Relaxed point defects in AlSb (F-43m)

Each is one defect in a periodic cell, named by the atoms that it adds and removes. Nearby atoms may have rearranged, and its site needn't be the most stable one. Unless it was free, the lattice is the bulk crystal's, which may come from another functional.

One interstitial H atom (Al16HSb16), relaxed in r2SCAN+rVV10 with the lattice free:
33
Lattice="6.1805 -6.0882 -6.0882 6.1805 6.0882 6.0882 6.1805 -6.1892 6.1893" pbc="T T T"
Sb 7.708 -4.58 -4.531
Sb 7.82 -7.637 -1.459
Sb 4.733 -4.588 -1.506
Al 3.122 -3.087 -0.026
Al 9.303 -3.108 -0.005
Al 6.316 -0.046 0.039
Al 12.342 -0.043 0.036
Al 9.358 -9.164 0.107
Al 12.334 -6.165 0.123
Sb 7.708 -4.597 1.518
Sb 4.627 -1.506 1.499
Sb 10.807 -1.583 1.576
Sb 10.71 -7.53 1.741
Al 6.161 -3.046 3.039
Al 12.497 -3.043 3.036
Al 12.334 -9.148 3.106
Al 3.122 0.019 3.08
Al 9.303 -0.002 3.101
Al 9.013 -5.757 3.515
Sb 14.001 -7.729 4.635
Sb 4.711 -4.639 4.632
H 8.146 -4.639 4.632
Sb 11.15 -4.639 4.632
Sb 7.708 -1.525 4.59
Sb 4.733 1.5 4.582
Sb 7.708 4.525 4.573
Al 9.013 -3.521 5.75
Al 12.334 -0.13 6.159
Sb 10.71 -1.748 7.523
Sb 7.82 1.452 7.63
Sb 14.001 -4.642 7.723
Al 12.334 -3.112 9.141
Al 9.358 -0.114 9.158
